Relaxed point defects in Fe5AlSi4 (P4/mmm)

Each is one defect in a periodic cell, named by the atoms that it adds and removes. Nearby atoms may have rearranged, and its site needn't be the most stable one. Unless it was free, the lattice is the bulk crystal's, which may come from another functional.

One interstitial Cu atom (Al10CuFe50Si40, net moment 5.1 μB), relaxed in r2SCAN with the lattice free:
101
Lattice="2.7537 -8.3502 -0.0004 -11.0418 5.5574 0.0007 27.6053 -13.8938 -13.8358" pbc="T T T"
Fe 27.631 -19.407 -13.798
Fe 22.058 -16.664 -13.785
Fe 24.869 -16.678 -13.778
Fe 27.626 -16.64 -13.795
Fe 19.279 -13.928 -13.787
Fe 24.887 -13.879 -13.769
Fe 19.296 -11.094 -13.776
Fe 16.538 -8.349 -13.793
Si 23.461 -18.06 -12.408
Si 26.232 -18.06 -12.412
Si 17.941 -15.284 -12.388
Si 20.695 -15.276 -12.415
Si 23.457 -15.27 -12.403
Si 17.939 -12.484 -12.393
Si 20.707 -12.492 -12.421
Si 23.464 -12.484 -12.423
Si 15.197 -9.724 -12.389
Si 17.936 -9.698 -12.396
Fe 24.842 -19.452 -11.146
Fe 19.32 -16.668 -11.096
Fe 22.08 -16.658 -11.111
Fe 16.556 -13.885 -11.114
Fe 19.326 -13.883 -11.114
Fe 22.082 -13.876 -11.148
Fe 13.803 -11.111 -11.111
Fe 16.566 -11.102 -11.096
Fe 19.33 -11.097 -11.11
Fe 13.799 -8.322 -11.109
Si 17.938 -15.276 -9.674
Si 20.701 -15.277 -9.681
Si 12.415 -12.496 -9.683
Si 15.183 -12.492 -9.679
Si 17.946 -12.494 -9.674
Si 12.426 -9.717 -9.681
Si 15.18 -9.711 -9.671
Si 17.948 -9.711 -9.671
Si 9.656 -6.934 -9.687
Si 12.431 -6.93 -9.687
Fe 13.798 -13.892 -8.467
Fe 11.045 -8.322 -8.467
Fe 19.319 -16.673 -8.433
Fe 16.56 -13.878 -8.444
Fe 11.036 -11.106 -8.444
Fe 13.803 -11.107 -8.443
Fe 16.563 -11.098 -8.431
Fe 8.282 -8.337 -8.443
Fe 13.807 -8.318 -8.442
Fe 8.282 -5.545 -8.442
Al 12.42 -12.506 -6.977
Al 15.174 -12.489 -6.955
Al 6.899 -9.725 -6.953
Al 9.669 -9.73 -6.956
Al 12.419 -9.705 -6.973
Al 6.899 -6.932 -6.96
Al 9.673 -6.949 -6.975
Al 12.419 -6.915 -6.971
Al 4.145 -4.156 -6.944
Al 6.9 -4.151 -6.943
Fe 11.076 -11.086 -5.453
Fe 8.31 -8.354 -5.463
Fe 5.494 -8.307 -5.456
Fe 11.067 -8.303 -5.455
Fe 2.712 -5.573 -5.466
Fe 8.331 -5.552 -5.483
Fe 2.727 -2.747 -5.47
Fe -0.027 -0.008 -5.452
Fe 8.279 -11.111 -5.325
Fe 5.521 -5.544 -5.326
Si 6.795 -9.661 -4.284
Si 9.772 -9.631 -4.259
Si 4.005 -7.009 -4.27
Si 7.051 -6.973 -4.328
Si 3.953 -4.171 -4.332
Si 7.082 -4.154 -4.318
Si 1.381 -6.945 -4.156
Si 1.376 -4.16 -4.163
Si -1.371 -1.372 -4.172
Si 1.357 -1.394 -4.191
Cu -2.767 -4.93 -2.752
Fe 5.469 -8.612 -2.706
Fe 5.591 -6.403 -2.738
Fe 2.837 -5.605 -2.711
Fe -0.062 -5.512 -2.708
Fe 5.497 -4.292 -2.722
Fe 2.793 -2.901 -2.705
Fe -0.001 -2.767 -2.715
Fe -2.774 -2.566 -2.696
Fe -0.031 -0.02 -2.712
Fe -2.8 0.116 -2.711
Si 1.383 -6.931 -1.394
Si 1.369 -4.18 -1.385
Si -1.37 -1.345 -1.366
Si 4.011 -7.046 -1.258
Si -1.294 -4.04 -1.278
Si 1.349 -1.433 -1.345
Si -4.231 -4.11 -1.236
Si -3.994 -1.407 -1.176
Si -7.099 1.372 -1.163
Si -3.953 1.419 -1.182
Fe -2.765 -5.539 -0.062
Fe -5.521 0.01 -0.056
